Relaxed crystal structures

NaLi6TaO6 (R-3m), relaxed in r2SCAN:
{"group": "R-3m", "cell": {"a": 8.137, "c": 7.128}, "sites": [["Na", "3a", 0, 0, 0], ["Li", "18g", 0.3452, 0, 0.5], ["Ta", "3b", 0, 0, 0.5], ["O", "18h", 0.1192, 0.8808, 0.6542]]}

Na3TaO4 (C2/m), relaxed in r2SCAN:
{"group": "C2/m", "cell": {"a": 11.09, "b": 12.953, "c": 5.725, "beta": 109.47}, "sites": [["Ta", "4g", 0, 0.1329, 0], ["Ta", "4i", 0.2603, 0, 0.0275], ["Na", "4g", 0, 0.3761, 0], ["Na", "4e", 0.25, 0.25, 0], ["Na", "2c", 0, 0, 0.5], ["Na", "2d", 0, 0.5, 0.5], ["Na", "4h", 0, 0.2615, 0.5], ["Na", "8j", 0.2475, 0.1276, 0.5211], ["O", "4i", 0.1116, 0, 0.1968], ["O", "8j", 0.1208, 0.1108, 0.8114], ["O", "8j", 0.1037, 0.2285, 0.2268], ["O", "8j", 0.3542, 0.1082, 0.2314], ["O", "4i", 0.3453, 0, 0.7921]]}

Na3TaO4 (C2/m), relaxed in r2SCAN:
{"group": "C2/m", "cell": {"a": 9.215, "b": 7.496, "c": 6.649, "beta": 92.16}, "sites": [["Ta", "4i", 0.14, 0, 0.1628], ["O", "4i", 0.1053, 0, 0.875], ["O", "4i", 0.3437, 0, 0.16], ["O", "8j", 0.1207, 0.2109, 0.3109], ["Na", "4i", 0.6059, 0, 0.1736], ["Na", "8j", 0.3732, 0.2638, 0.3407]]}

Na3TaO4 (C2/m), relaxed in HSE06:
{"group": "C2/m", "cell": {"a": 9.255, "b": 7.526, "c": 6.671, "beta": 92.32}, "sites": [["Ta", "4i", 0.1392, 0, 0.1627], ["O", "4i", 0.1039, 0, 0.8761], ["O", "4i", 0.3416, 0, 0.1591], ["O", "8j", 0.1204, 0.2096, 0.31], ["Na", "4i", 0.6047, 0, 0.173], ["Na", "8j", 0.3729, 0.2641, 0.3401]]}

Na3TaO4 (C2/m), relaxed in HSE06:
{"group": "C2/m", "cell": {"a": 11.134, "b": 12.998, "c": 5.759, "beta": 109.61}, "sites": [["Ta", "4g", 0, 0.1322, 0], ["Ta", "4i", 0.2595, 0, 0.0283], ["Na", "4g", 0, 0.3762, 0], ["Na", "4e", 0.25, 0.25, 0], ["Na", "2c", 0, 0, 0.5], ["Na", "2d", 0, 0.5, 0.5], ["Na", "4h", 0, 0.2621, 0.5], ["Na", "8j", 0.2473, 0.127, 0.5206], ["O", "4i", 0.1111, 0, 0.1952], ["O", "8j", 0.1208, 0.1101, 0.815], ["O", "8j", 0.1022, 0.2272, 0.2267], ["O", "8j", 0.3533, 0.1074, 0.2313], ["O", "4i", 0.3434, 0, 0.7944]]}

Na3TaO4 (C2/m), relaxed in r2SCAN:
{"group": "C2/m", "cell": {"a": 9.25, "b": 7.457, "c": 8.17, "beta": 125.81}, "sites": [["Ta", "4i", 0.2186, 0, 0.1618], ["O", "4i", 0.0407, 0, 0.8721], ["O", "4i", 0.4172, 0, 0.1537], ["O", "8j", 0.2746, 0.2125, 0.3108], ["Na", "4i", 0.6918, 0, 0.1735], ["Na", "8j", 0.5435, 0.2544, 0.3406]]}
